Relaxed surfaces of CuAlSe2 (I-42d)

Miller indices refer to the conventional cell with roughly a = 5.6 Å, c = 11.0 Å. A slab's termination, or an adsorbate's site, needn't be the most stable one. Unless it was free, the lattice is the bulk crystal's, which may come from another functional.

A (102) slab (12 Al, 12 Cu and 24 Se atoms), relaxed in r2SCAN+rVV10:
48
Lattice="5.5716 0 0 0 15.6647 0 0 0 23.9423" pbc="T T F"
Se 4.126 1.917 6.659
Se 4.283 5.793 6.845
Se 4.1 13.695 6.892
Se 4.188 9.661 7.105
Cu 5.147 0.016 7.631
Al 5.06 3.709 7.704
Cu 5.133 11.771 7.687
Al 5.123 7.687 7.966
Cu 3.244 1.922 8.85
Cu 2.997 5.747 8.881
Al 2.936 13.732 8.887
Se 1.519 0.051 9.019
Al 2.828 9.883 9.042
Se 1.451 3.82 9.055
Se 1.614 7.751 9.068
Se 1.462 11.794 9.072
Cu 0.026 7.787 10.847
Se 4.279 5.758 10.949
Al 0.087 15.595 10.929
Se 4.233 1.907 11.046
Al 0.117 3.806 11.04
Se 4.217 9.748 11.002
Cu 0.026 11.737 10.995
Se 4.203 13.698 10.976
Al 2.903 5.866 12.902
Se 1.447 7.765 12.897
Cu 2.812 13.601 12.947
Se 1.431 15.589 12.94
Se 1.493 3.914 12.994
Al 2.873 9.742 13.013
Se 1.417 11.639 12.967
Cu 2.812 1.885 13.096
Se 4.4 1.921 14.875
Se 4.237 5.853 14.887
Se 4.305 9.621 14.923
Se 4.248 13.543 14.871
Al 0.043 15.454 14.901
Cu 0.211 3.926 15.061
Cu 0.458 7.751 15.092
Al 0.15 11.605 15.056
Al 2.337 1.985 15.976
Al 2.274 5.964 16.239
Cu 2.361 9.656 16.311
Cu 2.347 13.566 16.255
Se 1.402 0.012 16.838
Se 1.315 11.642 17.05
Se 1.497 3.88 17.098
Se 1.34 7.755 17.283

A (100) slab (8 Al, 8 Cu and 16 Se atoms), relaxed in r2SCAN+rVV10:
32
Lattice="5.5716 0 0 0 11.0096 0 0 0 25.2832" pbc="T T F"
Se 1.216 6.81 8.167
Cu 2.832 2.797 8.289
Se 4.421 4.351 8.317
Se 4.115 9.833 8.317
Se 1.215 1.249 8.456
Al 2.556 8.312 9.179
Cu 5.164 8.018 9.472
Cu 2.833 5.727 9.6
Al 5.551 2.887 9.749
Al 2.91 0.26 9.825
Se 1.598 9.593 11.136
Se 1.518 4.174 11.154
Se 4.299 1.495 11.321
Se 4.208 6.842 11.307
Cu 2.753 2.778 12.624
Al 0.153 5.442 12.579
Al 2.939 8.32 12.704
Cu 5.539 10.984 12.659
Se 1.514 1.258 13.962
Se 1.422 6.92 13.976
Se 4.384 4.169 14.147
Se 4.304 9.588 14.129
Al 0.125 2.492 15.458
Al 2.765 10.875 15.534
Cu 0.047 8.035 15.683
Cu 2.378 5.744 15.811
Al 5.342 5.45 16.104
Se 4.001 1.504 16.827
Se 1.33 3.929 16.966
Se 1.636 9.411 16.966
Cu 0.046 10.965 16.995
Se 4.002 6.952 17.116

A (110) slab (10 Al, 10 Cu and 20 Se atoms), relaxed in r2SCAN+rVV10 with the first 16 atoms held:
40
Lattice="6.7694 0 0 -2.1836 6.4075 0 0 0 31.8813" pbc="T T F"
Al 0 0 12.986
Se 0.024 2.398 12.992
Cu 2.293 3.204 12.986
Se 2.324 5.612 12.98
Se -1.068 5.601 14.949
Cu 3.385 0 14.956
Se 3.416 2.408 14.962
Al -1.092 3.204 14.956
Cu 0 0 16.926
Se 0.031 2.408 16.919
Al 2.293 3.204 16.926
Se 2.317 5.601 16.932
Al 3.385 0 18.895
Se 3.408 2.398 18.889
Cu -1.092 3.204 18.895
Se -1.061 5.612 18.902
Se -1.059 5.648 6.67
Se 3.391 2.492 7.073
Cu 2.991 0.196 7.67
Al 5.36 3.649 7.741
Cu -1.958 6.126 8.812
Se 0.04 2.272 9.018
Al 2.253 3.183 9.031
Se 2.388 5.588 9.091
Al 3.415 0.013 11.013
Se 3.398 2.409 11.016
Cu -1.08 3.177 10.951
Se -1.034 5.605 11.016
Al 0.03 0.013 20.868
Se 0.013 2.409 20.866
Cu 2.305 3.177 20.93
Se 2.351 5.605 20.865
Se -0.996 5.588 22.79
Se 3.425 2.272 22.863
Al 5.637 3.183 22.85
Cu 1.427 6.126 23.069
Al 1.975 3.649 24.141
Cu 6.375 0.196 24.211
Se 0.007 2.492 24.808
Se 2.326 5.648 25.211
